Relaxed surfaces of Pt5Ge (C2/m)

Miller indices refer to the conventional cell with roughly a = 5.6 Å, b = 7.8 Å, c = 8.6 Å, beta = 96.7°. A slab's termination, or an adsorbate's site, needn't be the most stable one. Unless it was free, the lattice is the bulk crystal's, which may come from another functional.

A (023) slab (10 Ge and 50 Pt atoms), relaxed in r2SCAN:
60
Lattice="5.5822 0 0 1.8446 14.3362 0 0 0 24.0014" pbc="T T F"
Ge 1.722 2.088 7.243
Pt 5.56 5.138 7.294
Pt 6.488 11.816 7.317
Pt 3.271 0.003 7.363
Pt 3.593 7.042 7.401
Ge 1.083 7.317 7.41
Pt 5.13 9.403 7.426
Pt 2.363 9.529 7.417
Pt 2.333 14.164 7.444
Pt 4.905 2.347 7.533
Pt 3.754 11.885 7.464
Pt 2.86 4.276 7.679
Ge 6.397 13.31 9.349
Pt 2.86 1.949 9.438
Pt 0.745 3.819 9.577
Pt 2.274 6.254 9.646
Pt 5.076 6.319 9.722
Pt 3.705 8.682 9.716
Pt 6.529 8.715 9.726
Pt 2.331 11.225 9.735
Pt 5.141 11.081 9.829
Pt 3.998 13.595 9.87
Pt 5.614 1.153 10.006
Ge 3.856 4.148 9.969
Ge 3.568 10.274 11.733
Pt 1.825 13.191 11.683
Pt 3.516 0.755 11.861
Pt 2.296 3.244 11.915
Pt 0.936 5.601 11.921
Pt 5.065 3.173 11.992
Pt 5.153 8.119 12.01
Pt 3.699 5.691 12.081
Pt 2.339 8.048 12.086
Pt 6.701 10.537 12.14
Ge 1.067 1.018 12.268
Pt 4.655 12.437 12.319
Ge 6.362 7.143 14.032
Pt 4.603 10.139 13.995
Pt 2.483 12.033 14.131
Pt 5.077 0.21 14.172
Pt 2.305 0.066 14.266
Pt 0.931 2.61 14.285
Pt 3.689 2.577 14.276
Pt 5.142 4.973 14.28
Pt 2.362 5.038 14.355
Pt 3.891 7.473 14.425
Pt 1.776 9.343 14.563
Ge 5.665 12.318 14.652
Pt 1.776 7.016 16.322
Pt 5.313 8.945 16.468
Pt 2.727 13.743 16.538
Pt 2.272 1.763 16.584
Pt 5.088 1.888 16.575
Ge 3.553 3.975 16.591
Pt 1.042 4.25 16.601
Pt 6.947 11.288 16.639
Pt 4.148 11.464 16.557
Pt 4.658 6.153 16.707
Pt 5.574 13.812 16.684
Ge 2.913 9.204 16.759

A (110) slab (6 Ge and 30 Pt atoms), relaxed in r2SCAN:
36
Lattice="4.7264 0 0 -0.5589 8.6701 0 0 0 26.0147" pbc="T T F"
Ge 2.046 2.233 7.207
Pt 0.442 0.32 7.277
Pt 4.4 3.256 7.281
Pt 2.061 4.787 7.429
Pt -0.262 6.177 7.48
Pt 2.177 7.609 7.722
Pt 3.435 1.398 9.124
Pt 1.196 2.944 9.562
Pt 3.635 4.404 9.688
Ge 3.556 6.963 9.686
Pt 1.168 0.045 9.935
Pt 1.249 5.924 9.875
Pt 3.015 8.56 11.549
Ge 0.616 1.659 11.732
Pt 2.936 2.706 11.678
Pt 0.543 4.309 11.939
Pt 2.954 5.758 12.068
Pt 0.645 7.284 12.342
Pt 2.092 0.99 13.673
Pt 4.51 2.515 13.947
Pt 2.194 3.965 14.076
Pt -0.198 5.568 14.337
Ge 2.122 6.614 14.282
Pt 3.89 8.383 14.466
Pt 1.489 2.349 16.14
Pt 1.57 8.228 16.079
Ge 3.908 1.31 16.329
Pt 3.829 3.869 16.326
Pt 1.541 5.329 16.453
Pt 4.029 6.875 16.891
Pt 0.56 0.664 18.293
Pt 3 2.096 18.534
Pt 0.677 3.486 18.586
Pt 3.064 5.017 18.733
Pt 2.295 7.953 18.737
Ge 0.692 6.041 18.807

A (011) slab (8 Ge and 40 Pt atoms), relaxed in r2SCAN:
48
Lattice="5.5822 0 0 -0.9465 11.5231 0 0 0 25.1511" pbc="T T F"
Pt -0.057 0.858 7.403
Ge 3.484 10.18 7.367
Pt 1.069 10.473 7.644
Pt -0.515 8.186 7.758
Pt 2.286 8.023 7.884
Pt 0.851 5.732 8.155
Pt 3.729 5.815 8.257
Pt 5.079 3.39 8.574
Pt 2.306 3.546 8.659
Pt 3.415 1.031 9.091
Ge 1.052 1.465 9.46
Pt 4.632 10.622 9.526
Ge 0.801 7.719 9.909
Pt 1.877 10.007 10.203
Pt 3.976 8.072 10.365
Pt 2.326 5.743 10.603
Pt -0.457 5.597 10.726
Pt 3.709 3.206 11.045
Pt 0.929 3.327 11.133
Pt 5.078 0.908 11.577
Pt 2.282 0.87 11.662
Pt -0.217 9.955 12.068
Pt 1.83 8.048 12.202
Ge 2.914 10.327 12.424
Ge 3.566 5.144 12.727
Pt 4.65 7.423 12.949
Pt 1.115 5.516 13.083
Pt 5.144 3.077 13.489
Pt 2.349 3.04 13.574
Pt 0.915 0.621 14.018
Pt 3.718 0.741 14.106
Pt 1.355 9.873 14.426
Pt 4.155 9.727 14.549
Pt 2.504 7.399 14.786
Pt 4.603 5.464 14.949
Ge 0.098 7.752 15.242
Pt 1.849 4.849 15.625
Ge 0.793 2.482 15.691
Pt 4.012 2.917 16.06
Pt 5.12 0.402 16.492
Pt 2.348 0.558 16.577
Pt 2.751 9.656 16.894
Pt 0.047 9.739 16.997
Pt 4.194 7.448 17.267
Pt 1.413 7.285 17.393
Pt -0.171 4.997 17.507
Pt 1.901 3.09 17.748
Ge 2.997 5.291 17.784
